Relaxed structures from a DFT study of interstitial H near the interface of amorphous ZrO2 on amorphous Al2O3

They can include metastable forms and reference structures, such as a clean host or a free molecule. Learned potentials proposed many of the starting structures, and made any amorphous part.

A periodic cell (Al104HO316Zr80, charge +1), relaxed in HSE06:
501
Lattice="11 11 0 -11 11 0 0 0 23.5601" pbc="T T T"
O 0.7 4.501 0.103
O 0.714 15.516 0.139
Zr 0.016 6.527 0.184
Zr 0.015 17.545 0.213
Zr 1.107 9.477 0.326
Zr 4.61 13.235 0.442
Zr 1.091 20.469 0.373
O -1.414 3.064 0.509
O 3.86 5.357 0.504
O -4.013 7.18 0.498
O 6.99 7.19 0.525
O -8.708 11.14 0.535
O 2.294 11.15 0.497
Zr -6.393 13.234 0.455
O -1.398 14.071 0.509
O 3.847 16.368 0.506
Zr -2.905 12.807 0.79
Zr 8.078 12.776 0.797
O -1.118 8.146 1.004
Zr -3.06 8.835 0.999
Zr -6.599 9.989 1.035
Zr 4.423 10.001 1.027
Zr 7.954 8.851 1.05
O -1.089 19.168 1.066
O -6.686 7.73 1.443
O 4.321 7.72 1.445
O -2.526 10.92 1.355
O 8.484 10.911 1.391
O 1.348 7.628 1.469
O 1.375 18.622 1.462
O 0.817 1.908 1.643
O -3.577 4.944 1.597
O 0.854 12.934 1.64
O -3.568 15.949 1.591
O -4.777 9.742 1.731
O 6.223 9.757 1.764
Zr -5.629 5.732 1.937
Zr 5.397 5.741 1.937
O -6.676 12.03 2.012
O 4.299 12.021 1.986
O 4.98 14.623 2.038
Zr -0.073 3.761 2.129
O -0.807 5.742 2.079
O -6.016 14.639 2.067
O -0.813 16.745 2.117
O 0.562 9.941 2.239
Zr 0.006 14.786 2.172
O 0.589 20.929 2.307
O -7.826 9.818 2.639
O 3.148 9.8 2.593
O -4.055 12.634 2.604
O 6.915 12.609 2.58
Zr 2 11.573 2.741
Zr -8.988 11.59 2.756
O 1.617 4.253 2.945
Zr -0.368 8.115 2.926
Zr -0.335 19.116 3.018
O -2.515 8.948 3.065
O 8.443 8.956 3.113
O 1.604 15.311 3.099
Zr 2.969 7.862 3.216
Zr 2.957 18.867 3.247
Zr -3.605 10.753 3.283
Zr -2.687 5.342 3.392
O 3.927 6.091 3.382
O -4.315 6.69 3.359
Zr 7.394 10.764 3.367
Zr -2.649 16.338 3.373
O 3.924 17.087 3.381
O -4.307 17.672 3.374
O -1.51 3.573 3.6
Zr 5.141 13.346 3.625
Zr -5.848 13.365 3.642
O -1.503 14.537 3.566
O 1.253 6.938 3.953
O 1.225 18.08 3.996
O -7.753 12.641 4.104
O 3.25 12.553 4.101
O -4 14.938 4.21
O 6.964 14.953 4.225
O -1.523 6.959 4.315
O -2.057 11.608 4.293
O 8.97 11.674 4.273
O -1.591 17.967 4.351
Zr 2.625 4.85 4.479
O 6.103 9.634 4.512
O -4.832 9.667 4.49
O -10.039 11.714 4.468
O 0.931 11.714 4.451
Zr 2.687 15.931 4.634
O 4.425 14.881 4.732
O 0.046 9 4.794
O -6.572 14.953 4.782
Zr 7.486 7.941 4.891
Zr -3.469 7.963 4.867
O -0.069 19.995 4.915
O 3.464 8.47 5.033
Zr -2.632 13.453 5.008
O -7.473 8.416 5.062
Zr 8.314 13.501 5.054
O 6.41 12.547 5.209
O -4.619 12.633 5.248
Zr 10.38 10.819 5.546
O 1.692 3.378 5.593
Zr -0.62 10.764 5.556
O -3.415 6.016 5.69
O 8.552 9.518 5.742
O 1.807 14.366 5.659
O -3.452 17.003 5.748
Zr 0.254 7.151 5.773
O -2.342 9.424 5.776
Zr -8.687 12.402 5.974
Zr 2.285 12.369 5.95
Zr -4.979 15.583 6.003
Zr 5.874 15.773 5.993
Zr -0.005 18.14 5.99
Zr -6.189 9.447 6.145
Zr 4.76 9.475 6.136
O 1.923 5.894 6.178
O 1.665 16.897 6.175
O -0.978 1.938 6.27
O -6.859 11.41 6.291
O 4.112 11.425 6.309
O -0.975 12.888 6.266
O -0.727 16.181 6.273
O -0.659 5.479 6.49
O 4.198 16.913 6.46
O -4.519 8.301 6.599
O -3.173 3.571 6.693
O 4.527 6.201 6.738
O 6.461 8.314 6.666
O -3.199 14.487 6.665
O 1.273 10.809 6.762
O -9.726 10.881 6.782
H 5.266 6.737 7.086
O -6.08 14.27 7.238
O 4.935 14.295 7.204
Zr 0.773 15.117 7.24
Zr 0.79 4.148 7.252
O 1.059 8.052 7.421
O 1.137 19.097 7.406
Zr -5.238 12.362 7.459
Zr 5.726 12.423 7.454
Zr -2.488 5.376 7.567
Zr 7.799 9.728 7.594
O -1.066 10.451 7.615
O 9.922 10.487 7.612
O -3.214 11.758 7.61
O 7.774 11.834 7.611
Zr -2.393 16.284 7.555
Zr -3.129 9.512 7.665
Zr 2.908 17.888 7.69
O -1.538 18.257 7.694
O 1.678 2.362 7.893
Zr 2.826 6.974 7.897
O -7.221 8.727 7.933
O -5.155 10.31 7.942
O 5.81 10.37 7.924
O 1.604 13.295 7.912
O -4.545 5.328 7.967
O -2.101 7.526 7.954
O 3.736 8.79 7.965
O -4.44 16.221 8.01
Zr -1.432 1.636 8.246
Zr -1.483 12.576 8.243
O -0.914 3.734 8.403
O -0.961 14.728 8.408
Zr 0.728 9.894 8.483
O 1.578 16.445 8.55
Zr 0.754 20.867 8.451
O 1.587 5.423 8.585
O -6.989 11.974 8.893
O 4.022 12.019 8.931
Zr 5.146 15.244 9.032
Zr -5.811 15.206 9.054
O -4.806 13.377 9.249
O 6.19 13.426 9.225
O 4.125 17.062 9.441
O 0.061 0.779 9.499
O 4.191 6.024 9.503
O 8.378 9.252 9.47
Zr -6.661 10.021 9.524
O 0.002 11.728 9.521
O -2.363 5.553 9.595
O -2.546 9.487 9.645
Zr 4.322 10.068 9.565
O -2.348 16.579 9.59
O 3.278 3.628 9.788
O -8.785 10.405 9.8
O 2.2 10.44 9.818
Zr -8.696 12.758 9.78
Zr 2.266 12.798 9.796
O 3.261 14.645 9.762
Zr -1.497 18.44 9.911
Zr -1.585 7.49 9.98
O 0.089 8.687 10.043
O 0.082 19.72 10.036
O -2.01 2.192 10.114
O 2.358 7.389 10.124
O -2.03 13.184 10.117
O -5.189 8.501 10.164
O 5.785 8.53 10.165
O 2.314 18.402 10.28
Zr 2.229 5.286 10.506
Zr 2.174 16.336 10.488
Zr -1.353 4.079 10.629
O 0.868 14.725 10.648
Zr -1.363 15.056 10.626
O 0.874 3.75 10.666
O -5.202 10.951 10.724
O 5.844 10.964 10.715
O -0.386 6.085 11.121
Zr -6.491 7.28 11.094
Zr 4.54 7.286 11.106
Zr -5.356 12.887 11.144
Zr 5.601 12.909 11.096
O -5.353 15.031 11.092
O 5.63 15.059 11.066
O -0.324 17.073 11.099
Zr 7.319 9.634 11.19
Zr -3.73 9.667 11.247
Zr -0.765 0.872 11.449
O -7.309 9.107 11.449
O 3.65 9.094 11.445
Zr -0.816 11.859 11.463
O -7.276 12.618 11.461
O 3.695 12.615 11.465
O -2.599 7.876 11.635
Zr 1.553 8.944 11.561
O -2.521 18.871 11.591
Zr 1.588 19.947 11.561
O 1.322 1.45 11.747
O 1.289 12.441 11.754
O 8.271 11.333 11.906
O -2.79 11.391 11.966
O -2.722 4.468 12.152
O 3.253 5.978 12.197
O -4.826 6.566 12.224
O 6.211 6.564 12.201
O -2.712 15.473 12.155
O 3.268 16.926 12.2
O -0.788 2.737 12.26
Al -4.442 4.837 12.281
O -0.028 10.112 12.286
O -0.805 13.738 12.251
Al -4.431 15.829 12.295
O -0.009 21.126 12.277
Al 0.912 3.184 12.378
Al 0.898 14.178 12.374
Al -0.22 6.282 12.878
Al -8.243 12.227 12.921
Al 2.734 12.221 12.924
O 6.483 13.093 12.906
Al -0.197 17.287 12.87
O 1.148 7.468 12.991
O -4.524 13.13 12.968
O 1.161 18.466 13.012
O 6.982 9.107 13.148
Al -3.409 18.361 13.112
O 0.707 4.796 13.227
Al -3.462 7.363 13.155
O -4.041 9.119 13.213
O 0.698 15.787 13.224
O -8.866 10.479 13.41
O 2.118 10.474 13.413
Al 8.131 12.337 13.493
Al -2.878 12.362 13.542
O 2.237 2.905 13.555
O 2.218 13.894 13.557
O -1.886 6.33 13.708
O -1.866 17.336 13.692
Al 2.761 6.607 13.819
O -6.737 11.649 13.833
O 4.25 11.649 13.824
O -1.162 11.76 13.849
O 9.837 11.751 13.838
Al 2.767 17.592 13.81
O -4.367 4.62 14.042
Al -2.578 4.561 14.137
O -7.43 8.193 14.148
O 3.561 8.2 14.148
Al -10.665 10.682 14.052
Al 0.327 10.681 14.064
O -4.353 15.641 14.057
Al -2.565 15.575 14.149
O -2.344 2.824 14.436
Al -7.408 10.022 14.443
Al 3.592 10.026 14.439
Al -5.371 12.543 14.424
Al 5.64 12.529 14.384
O -2.328 13.842 14.461
O 4.399 5.875 14.648
O -3.962 11.485 14.747
O 7.042 11.46 14.691
O 4.392 16.863 14.661
Al 1.522 4.088 14.85
Al 6.867 9.687 14.825
O -4.226 7.312 14.923
O 6.793 7.342 14.895
Al -4.148 9.716 14.872
Al 1.528 15.086 14.85
O 0.856 1.204 15.074
Al -0.777 2.124 15.078
O 0.858 12.194 15.091
Al -0.763 13.128 15.098
Al -6.087 7.531 15.191
Al 4.922 7.546 15.18
O 1.956 5.837 15.258
Al -5.584 15.628 15.307
Al 5.413 15.611 15.299
O 1.957 16.831 15.257
O 5.195 9.502 15.427
O -0.192 9.643 15.399
O -0.176 20.651 15.396
O -0.175 3.838 15.493
O -5.819 9.504 15.46
O -0.163 14.839 15.508
O -5.775 13.828 15.577
O 5.239 13.806 15.556
O -2.779 9.178 15.849
O 8.237 9.183 15.822
O -2.575 5.206 15.974
O -7.934 10.809 15.962
O 3.075 10.802 15.964
O -2.565 16.223 15.973
Al -2.797 7.304 16.085
Al -2.785 18.314 16.074
O 2.376 3.192 16.177
Al -8.824 12.34 16.226
Al 2.187 12.336 16.229
O 2.389 14.186 16.176
O -1.027 7.083 16.394
O -1.015 18.09 16.386
Al -1.684 10.427 16.547
Al 9.326 10.426 16.534
O -1.371 12.225 16.497
O 9.629 12.226 16.487
Al -0.773 5.185 16.62
Al -0.761 16.196 16.624
Al 0.042 8.462 16.692
Al 0.056 19.466 16.685
O -6.687 7.347 16.849
O 4.33 7.359 16.838
Al 2.233 6.249 16.999
Al 2.248 17.252 16.997
O -5.157 15.901 17.06
O 5.837 15.876 17.056
Al -6.669 10.313 17.187
Al 4.338 10.311 17.189
Al -5.506 13.414 17.345
Al 5.495 13.41 17.332
O 1.613 7.922 17.352
O 1.62 18.924 17.351
Al -3.378 4.668 17.511
O -5.706 11.736 17.49
O 5.296 11.734 17.493
O -3.764 13.867 17.549
O 7.238 13.854 17.548
Al -3.371 15.685 17.514
O 0.69 5.515 17.562
O 0.698 16.523 17.568
O -3.651 7.135 17.668
Al -2.498 12.673 17.742
Al 8.505 12.662 17.739
O -3.634 18.146 17.662
O -0.658 9.706 17.82
O -2.99 10.996 17.8
O 8.018 10.984 17.794
O -0.65 20.707 17.814
O -8.561 12.542 17.937
O 2.436 12.539 17.94
Al 2.504 3.383 17.968
Al -5.392 7.616 17.989
Al 5.622 7.616 17.979
Al 2.502 14.382 17.969
O -1.444 4.369 18.116
O 3.158 5.181 18.077
O -1.445 15.385 18.119
O 3.158 16.173 18.08
O -5.483 9.338 18.192
O 5.527 9.338 18.185
O -8.043 10.072 18.407
O 2.963 10.069 18.408
Al 4.865 4.979 18.616
O -6.633 14.166 18.57
O 4.367 14.157 18.568
Al 4.864 15.969 18.615
Al 2.11 8.66 18.888
Al -4.145 10.259 18.863
Al 6.865 10.255 18.862
Al 2.107 19.661 18.89
O 1.131 3.553 19.142
O 1.126 14.553 19.142
Al 0.109 5.054 19.238
Al 0.111 16.062 19.243
O -1.878 2.035 19.318
O -3.408 5.114 19.26
O -5.713 6.569 19.339
O 5.298 6.579 19.335
O -1.879 13.051 19.319
O -3.409 16.127 19.265
Al -2.991 6.958 19.436
Al -0.343 10.375 19.432
Al -8.363 11.513 19.444
Al 2.639 11.511 19.446
Al -2.984 17.968 19.44
Al -0.342 21.371 19.43
O -3.351 8.86 19.645
O -1.264 6.838 19.668
O 7.654 8.859 19.657
O -10.184 11.63 19.747
O -1.259 17.844 19.675
Al -2.223 3.815 19.764
O 0.818 11.629 19.754
Al -2.224 14.828 19.772
O 0.649 8.979 19.851
O 0.65 19.979 19.859
O 3.003 7.913 20.193
O 3.007 18.918 20.191
O 1.087 6.211 20.251
O -4.344 11.417 20.268
O 6.665 11.413 20.266
O 1.089 17.218 20.252
Al 0.941 2.309 20.383
Al 0.943 13.311 20.384
O -5.714 15.425 20.429
O 5.293 15.417 20.426
O -8.302 13.009 20.467
O 2.699 13.008 20.468
Al -0.012 7.549 20.629
O -1.593 10.777 20.581
O 9.415 10.765 20.59
Al -7.08 14.223 20.59
Al 3.923 14.22 20.587
Al -0.01 18.551 20.644
O -0.785 4.205 20.738
Al -2.777 12.267 20.694
Al 8.232 12.256 20.701
O -7.305 10.649 20.768
O 3.7 10.646 20.767
O -0.79 15.219 20.75
Al 2.665 6.306 21.043
O -3.233 14.012 21.012
O 7.784 14.003 21.02
Al 2.668 17.312 21.04
Al -5.257 6.056 21.114
Al 5.754 6.059 21.108
O -3.75 6.987 21.133
O -3.738 17.987 21.145
Al -3.797 8.72 21.338
O 2.94 4.533 21.382
Al 7.215 8.72 21.355
Al -7.071 8.911 21.362
Al 3.937 8.906 21.355
Al -5.77 11.297 21.443
Al 5.238 11.293 21.437
O 2.947 15.539 21.373
O -5.992 13.225 21.605
O 5.012 13.219 21.596
O -5.377 9.38 21.667
O 5.629 9.375 21.663
Al -4.667 14.444 21.826
Al 6.339 14.437 21.818
O -6.641 6.94 21.894
O 4.366 6.934 21.886
O 0.408 2.388 22.098
O 0.419 13.409 22.099
O 0.083 8.05 22.337
Al -1.548 10.627 22.334
Al 9.459 10.609 22.343
O 0.066 19.056 22.356
Al -0.687 3.84 22.542
O -4.585 5.048 22.517
O -2.59 12.026 22.478
O 8.409 12.004 22.487
O -4.58 16.056 22.519
O -2.679 9.288 22.576
O 8.327 9.278 22.604
Al -0.678 14.856 22.56
O 2.018 6.392 22.777
O 2.008 17.395 22.765
O -1.615 5.483 22.948
O -1.606 16.499 22.964
O -7.871 8.892 23.06
O 3.145 8.883 23.056
O 0.004 10.923 23.054
Al 2.491 15.555 23.143
O 0.003 21.92 23.079
Al 2.49 4.543 23.153
O 5.077 11.349 23.223
O -5.951 11.351 23.23
Al 1.239 1.525 23.478
O 2.741 2.77 23.47
Al -3.284 5.661 23.523
Al 3.536 7.076 23.515
Al 1.257 12.547 23.469
O -4.471 13.707 23.509
O 6.536 13.699 23.498
O 2.749 13.784 23.453
Al -3.279 16.683 23.519
Al 3.513 18.087 23.525

A periodic cell (Al104HO316Zr80, net moment 1 μB), relaxed in HSE06:
501
Lattice="11 11 0 -11 11 0 0 0 23.5601" pbc="T T T"
O 0.702 4.496 0.099
Al 3.3 18.124 0.074
Zr 0.008 6.53 0.184
O 0.705 15.508 0.151
Zr 0.02 17.549 0.174
Zr 1.1 9.482 0.32
Zr 4.607 13.218 0.431
Zr 1.097 20.453 0.383
O -1.408 3.061 0.502
O 3.834 5.358 0.513
O -3.952 7.223 0.483
O 7.099 7.236 0.494
O 2.309 11.159 0.5
Zr -6.39 13.235 0.452
O -1.405 14.081 0.511
O -8.706 11.131 0.569
O 3.743 16.406 0.55
Zr -2.898 12.804 0.802
Zr 8.09 12.783 0.798
O -1.033 8.172 1.034
Zr 8.026 8.877 1.048
Zr -6.559 9.979 1.034
Zr -2.984 8.852 1.057
Zr 4.439 9.986 1.055
O -0.935 19.254 1.063
O 1.623 18.559 1.276
O 1.419 7.609 1.443
O -6.645 7.755 1.432
O -2.486 10.936 1.37
O 8.53 10.931 1.411
O 4.33 7.713 1.457
O 0.808 1.879 1.65
O -3.578 4.964 1.577
O 0.857 12.96 1.635
O -3.578 15.973 1.61
O -4.739 9.778 1.726
O 6.272 9.758 1.738
Zr -5.641 5.762 1.894
Zr 5.341 5.717 1.972
O -6.659 12.047 2.01
O 4.325 12.022 1.99
O 4.979 14.632 2.005
Zr -0.064 3.744 2.131
O -0.798 5.711 2.064
O -6.019 14.639 2.06
O -0.789 16.826 2.119
O 0.597 9.997 2.192
Zr 0.007 14.81 2.167
O 0.711 20.825 2.364
O 6.933 12.613 2.59
O -4.036 12.657 2.606
O -7.723 9.847 2.681
O 3.19 9.824 2.653
Zr 2.008 11.58 2.728
Zr -8.958 11.572 2.763
O 1.63 4.198 2.95
Zr -0.173 8.094 2.964
O 8.477 8.939 3.111
O -2.544 8.99 3.108
O 1.589 15.317 3.118
Zr -0.339 19.064 3.067
Zr 2.927 7.872 3.221
Zr 2.995 18.9 3.243
O -4.304 6.698 3.341
Zr -3.612 10.768 3.32
Zr -2.672 5.361 3.361
O 3.898 6.046 3.389
O 6.662 6.68 3.401
Zr 7.41 10.77 3.363
Zr -2.685 16.343 3.399
O 3.947 17.108 3.375
O -1.513 3.571 3.595
Zr -5.848 13.364 3.645
Zr 5.146 13.372 3.608
O -1.516 14.568 3.563
O 1.266 18.078 3.903
O 1.257 6.781 4.019
O -7.74 12.597 4.118
O 3.259 12.576 4.097
O -4.024 14.946 4.229
O 6.969 14.964 4.216
O -1.523 6.958 4.32
O -2.036 11.628 4.3
O 8.975 11.68 4.284
O -1.596 17.959 4.386
Zr 2.58 4.869 4.495
O 6.112 9.65 4.502
O -4.853 9.664 4.498
O -10.038 11.7 4.469
O 0.943 11.721 4.453
Zr 2.683 15.977 4.63
O 4.422 14.905 4.71
O -6.594 14.915 4.769
Zr -3.461 7.969 4.851
Zr 7.481 7.954 4.897
O 0.104 8.991 4.852
Zr -2.635 13.462 5.016
O -0.066 19.965 4.953
O 3.56 8.32 5.104
O -7.481 8.402 5.099
Zr 8.314 13.517 5.051
O -4.596 12.586 5.226
O 6.405 12.569 5.216
Zr -0.603 10.755 5.548
O 1.683 3.36 5.606
Zr 10.388 10.82 5.551
O -3.44 6.029 5.702
O 8.568 9.53 5.738
O 1.829 14.395 5.669
O -3.453 17.004 5.746
H 4.246 6.794 5.775
Zr 0.199 7.101 5.776
O -2.343 9.441 5.775
Zr 2.293 12.388 5.937
Zr -8.685 12.401 5.976
Zr -5.041 15.643 6
Zr 5.869 15.774 5.976
Zr -0.074 18.154 6.074
O 1.841 5.848 6.249
Zr -6.184 9.45 6.151
Zr 4.784 9.478 6.164
O 1.62 16.933 6.161
O -0.98 1.944 6.282
O -6.853 11.417 6.316
O 4.117 11.423 6.299
O -0.966 12.909 6.272
O -0.761 16.172 6.288
O 4.165 16.902 6.445
O -0.713 5.417 6.491
O 4.397 6.151 6.496
O -4.511 8.315 6.606
O -3.203 3.573 6.696
O 6.493 8.361 6.661
O -3.227 14.482 6.679
O 1.293 10.825 6.772
O -9.729 10.884 6.792
O -6.089 14.275 7.236
O 4.913 14.297 7.194
Zr 0.759 15.123 7.231
Zr 0.774 4.139 7.262
O 1.054 8.035 7.437
Zr 5.723 12.436 7.433
O 1.128 19.109 7.441
Zr -5.225 12.368 7.452
Zr -2.519 5.382 7.57
Zr 7.804 9.744 7.592
O -1.05 10.448 7.614
O 9.921 10.492 7.62
O -3.202 11.756 7.607
O 7.769 11.843 7.612
Zr -2.438 16.257 7.552
Zr -3.124 9.518 7.658
Zr 2.897 17.899 7.67
O -1.534 18.258 7.69
O 1.676 2.357 7.912
Zr 2.802 6.963 7.893
O -2.087 7.52 7.948
O -7.217 8.726 7.949
O 5.805 10.383 7.932
O 1.585 13.309 7.913
O -4.574 5.335 7.965
O 3.719 8.793 7.97
O -5.15 10.322 7.955
O -4.501 16.241 7.993
Zr -1.467 12.573 8.239
Zr -1.439 1.637 8.256
O -0.927 3.719 8.434
O -0.974 14.729 8.418
Zr 0.742 9.876 8.466
O 1.572 16.45 8.539
Zr 0.751 20.88 8.467
O 1.547 5.426 8.619
O -6.982 11.984 8.918
O 3.999 12.019 8.919
Zr 5.124 15.243 9.023
Zr -5.815 15.19 9.059
O 6.173 13.43 9.217
O -4.797 13.373 9.25
O 4.17 6.017 9.444
O 4.107 17.066 9.437
O 0.053 0.779 9.513
O 8.372 9.251 9.471
Zr -6.659 10.026 9.528
O 0.013 11.728 9.522
O -2.374 5.555 9.601
O -2.544 9.479 9.644
Zr 4.313 10.073 9.56
O -2.371 16.581 9.582
O 3.273 3.63 9.801
O -8.786 10.412 9.811
O 2.196 10.432 9.827
Zr -8.702 12.76 9.792
Zr 2.253 12.792 9.784
O 3.245 14.646 9.764
Zr -1.508 18.44 9.921
Zr -1.58 7.487 9.976
O 0.091 8.685 10.048
O 0.07 19.724 10.046
O -2.028 2.179 10.128
O 2.361 7.387 10.131
O -2.029 13.174 10.114
O -5.189 8.499 10.169
O 5.782 8.536 10.159
O 2.299 18.403 10.298
Zr 2.21 5.279 10.512
Zr 2.167 16.34 10.481
Zr -1.36 4.072 10.624
O 0.854 14.735 10.648
Zr -1.369 15.051 10.616
O 0.869 3.731 10.671
O -5.205 10.944 10.744
O 5.839 10.972 10.713
O -0.38 6.074 11.117
Zr -6.498 7.279 11.091
Zr 4.528 7.279 11.064
Zr -5.364 12.88 11.145
Zr 5.596 12.916 11.094
O -5.36 15.03 11.094
O 5.622 15.066 11.061
O -0.34 17.077 11.099
Zr 7.307 9.636 11.188
Zr -3.725 9.659 11.246
O 3.653 9.086 11.443
Zr -0.775 0.87 11.458
O -7.311 9.105 11.452
Zr -0.816 11.856 11.457
O -7.281 12.62 11.477
O 3.693 12.615 11.462
O -2.594 7.869 11.636
Zr 1.553 8.946 11.555
O -2.528 18.874 11.595
Zr 1.583 19.947 11.568
O 1.313 1.444 11.762
O 1.285 12.447 11.751
O 8.262 11.328 11.916
O -2.789 11.386 11.964
O -2.718 15.472 12.147
O -2.73 4.465 12.15
O 3.262 5.983 12.191
O -4.829 6.57 12.226
O 6.203 6.569 12.183
O -0.813 13.737 12.246
O 3.266 16.92 12.202
O -0.797 2.737 12.267
Al -4.448 4.841 12.276
O -0.031 10.111 12.289
Al -4.434 15.838 12.284
O -0.019 21.122 12.286
Al 0.904 3.177 12.384
Al 0.889 14.181 12.37
Al -0.218 6.278 12.874
Al -8.249 12.226 12.932
Al 2.729 12.225 12.92
O 6.476 13.098 12.907
Al -0.203 17.287 12.869
O 1.149 7.464 12.988
O -4.532 13.121 12.969
O 1.156 18.464 13.018
O 6.971 9.109 13.148
Al -3.424 18.363 13.111
O 0.712 4.795 13.223
Al -3.46 7.36 13.157
O -4.032 9.116 13.216
O 0.686 15.786 13.224
O -8.871 10.472 13.405
O 2.114 10.481 13.409
Al 8.124 12.341 13.495
Al -2.883 12.359 13.537
O 2.233 2.905 13.559
O 2.208 13.893 13.556
O -1.881 6.323 13.704
O -1.873 17.336 13.688
Al 2.764 6.612 13.814
O 4.242 11.656 13.83
O -1.166 11.76 13.85
O 9.831 11.752 13.843
Al 2.769 17.59 13.81
O -6.75 11.651 13.853
O -4.368 4.628 14.039
O -4.352 15.658 14.044
Al -2.581 4.562 14.131
Al -10.668 10.681 14.053
Al 0.323 10.681 14.064
Al -2.567 15.574 14.136
O -7.432 8.19 14.152
O 3.548 8.209 14.16
O -2.349 2.826 14.441
Al -7.417 10.016 14.444
Al 3.582 10.03 14.439
Al -5.376 12.541 14.436
Al 5.633 12.536 14.387
O -2.335 13.841 14.455
O 4.399 5.892 14.646
O -3.962 11.484 14.745
O 7.036 11.466 14.692
O 4.393 16.872 14.673
Al 6.863 9.694 14.823
Al 1.522 15.079 14.849
Al 1.526 4.084 14.851
O -4.222 7.312 14.929
O 6.789 7.344 14.894
Al -4.147 9.717 14.873
O 0.855 1.2 15.074
Al -0.779 2.124 15.08
O 0.849 12.19 15.101
Al -0.774 13.123 15.099
Al -6.084 7.539 15.201
Al 4.917 7.561 15.183
O 1.96 5.832 15.255
Al -5.579 15.649 15.296
Al 5.417 15.623 15.302
O 1.957 16.822 15.252
O 5.194 9.508 15.428
O -0.194 9.64 15.399
O -0.181 20.648 15.393
O -0.175 3.838 15.489
O -5.819 9.502 15.456
O 5.233 13.822 15.548
O -0.17 14.832 15.502
O -5.778 13.86 15.551
O 8.236 9.185 15.815
O -2.782 9.178 15.855
O -2.576 5.208 15.975
O -7.963 10.775 15.962
O 3.062 10.791 15.966
O -2.569 16.221 15.967
Al -2.802 7.307 16.101
Al -2.788 18.316 16.072
O 2.375 3.182 16.179
Al -8.822 12.325 16.229
Al 2.184 12.33 16.234
O 2.384 14.18 16.177
O -1.029 7.084 16.398
O -1.017 18.088 16.381
Al 9.326 10.425 16.53
O -1.392 12.22 16.496
O 9.627 12.225 16.489
Al -0.775 5.183 16.617
Al -1.686 10.422 16.551
Al -0.768 16.189 16.614
Al 0.044 8.46 16.693
Al 0.056 19.463 16.682
O 4.338 7.374 16.844
O -6.669 7.369 16.864
Al 2.228 6.242 16.997
Al 2.236 17.24 16.994
O -5.154 15.902 17.057
O 5.841 15.878 17.061
Al -6.658 10.31 17.171
Al 4.343 10.309 17.184
Al -5.516 13.438 17.315
Al 5.488 13.421 17.323
O 1.621 18.916 17.34
O 1.614 7.916 17.352
O -5.738 11.766 17.373
Al -3.372 4.655 17.507
O 5.277 11.748 17.454
O 7.234 13.848 17.533
O -3.77 13.861 17.536
Al -3.368 15.672 17.506
O 0.695 16.503 17.549
O 0.689 5.507 17.558
O -3.65 7.15 17.687
Al -2.516 12.66 17.747
Al 8.497 12.656 17.737
O -3.633 18.157 17.662
O -0.654 9.706 17.82
O -2.989 10.978 17.823
O 8.015 10.978 17.791
O -0.65 20.707 17.808
O -8.554 12.533 17.939
O 2.445 12.535 17.943
Al 2.512 3.373 17.968
Al -5.387 7.636 18.013
Al 5.627 7.627 17.986
Al 2.508 14.379 17.97
O -1.442 4.36 18.11
O 3.163 5.18 18.069
O -1.448 15.375 18.108
O 3.167 16.173 18.07
O -5.455 9.366 18.201
O 5.543 9.351 18.192
O -8.023 10.066 18.401
O 2.97 10.06 18.408
Al 4.87 4.985 18.617
O -6.626 14.169 18.568
O 4.375 14.163 18.578
Al 4.875 15.98 18.625
Al 2.116 8.651 18.891
Al -4.096 10.216 18.917
Al 6.893 10.238 18.884
Al 2.126 19.654 18.877
O 1.141 3.545 19.142
O 1.128 14.545 19.138
Al 0.115 5.043 19.235
Al 0.112 16.055 19.228
O -1.898 2.043 19.316
O -3.409 5.101 19.251
O 5.301 6.585 19.339
O -1.893 13.054 19.317
O -3.409 16.122 19.252
O -5.709 6.579 19.36
Al -0.337 10.372 19.435
Al -8.347 11.5 19.447
Al 2.65 11.501 19.448
Al -2.979 17.96 19.435
Al -0.328 21.371 19.421
Al -3.004 6.932 19.464
O -1.251 17.827 19.649
O -1.272 6.818 19.675
O -3.344 8.82 19.709
O 7.681 8.85 19.672
O -10.169 11.626 19.748
Al -2.219 3.817 19.767
O 0.649 8.969 19.844
O 0.827 11.623 19.755
Al -2.222 14.831 19.771
O 0.662 19.976 19.836
O 1.096 6.21 20.231
O 3.01 7.912 20.199
O 1.114 17.223 20.184
O 3.024 18.915 20.174
O -4.34 11.412 20.273
O 6.676 11.415 20.267
Al 0.961 2.302 20.388
Al 0.96 13.306 20.384
O -5.708 15.432 20.432
O 5.309 15.422 20.44
O -8.284 13.001 20.464
O 2.713 12.998 20.465
Al -0.014 7.537 20.622
O -1.594 10.781 20.572
O 9.428 10.782 20.573
Al -7.067 14.221 20.591
Al 3.941 14.21 20.579
Al 0.005 18.539 20.607
O -0.775 4.2 20.732
Al -2.778 12.274 20.701
Al 8.233 12.267 20.708
O -0.787 15.229 20.745
O -7.292 10.631 20.768
O 3.713 10.635 20.767
Al 2.666 6.303 21.044
O -3.225 14.023 21.022
O 7.796 14.021 21.044
Al 2.679 17.305 21.017
Al 5.75 6.063 21.121
O -3.73 17.973 21.139
Al -5.309 6.064 21.171
O -3.761 6.941 21.175
O 2.944 4.528 21.378
Al -3.79 8.676 21.412
Al 7.239 8.703 21.374
Al -7.067 8.877 21.386
Al 3.951 8.895 21.369
Al -5.766 11.282 21.447
Al 5.249 11.279 21.441
O 2.961 15.524 21.352
O -5.978 13.226 21.601
O 5.026 13.209 21.593
O -5.371 9.362 21.69
O 5.65 9.365 21.651
Al -4.66 14.448 21.84
Al 6.339 14.444 21.833
O -6.697 6.945 21.936
O 4.364 6.936 21.902
O 0.417 2.384 22.097
O 0.425 13.42 22.093
O 0.068 8.04 22.322
Al -1.54 10.633 22.329
Al 9.491 10.622 22.321
O 0.043 19.043 22.313
Al -0.68 3.839 22.54
O -2.585 12.027 22.479
O 8.427 12.003 22.487
O -4.585 16.065 22.536
O -4.645 5.047 22.578
O -2.648 9.288 22.6
O 8.367 9.29 22.596
Al -0.681 14.852 22.558
O 1.938 17.347 22.676
O 2.008 6.387 22.761
O -1.616 5.48 22.931
O 0.023 10.944 23.023
O -1.603 16.493 22.964
Al 2.482 4.535 23.148
O -7.906 8.914 23.051
O 3.158 8.887 23.067
Al 2.477 15.549 23.122
O 0.026 21.926 23.073
O 5.076 11.327 23.224
O -5.948 11.355 23.227
O 2.753 13.781 23.435
Al 1.238 1.51 23.487
O 2.738 2.761 23.468
Al -3.284 5.686 23.505
Al 3.505 7.082 23.537
Al 1.257 12.545 23.467
O -4.466 13.71 23.514
O 6.538 13.679 23.498
Al -3.274 16.682 23.534
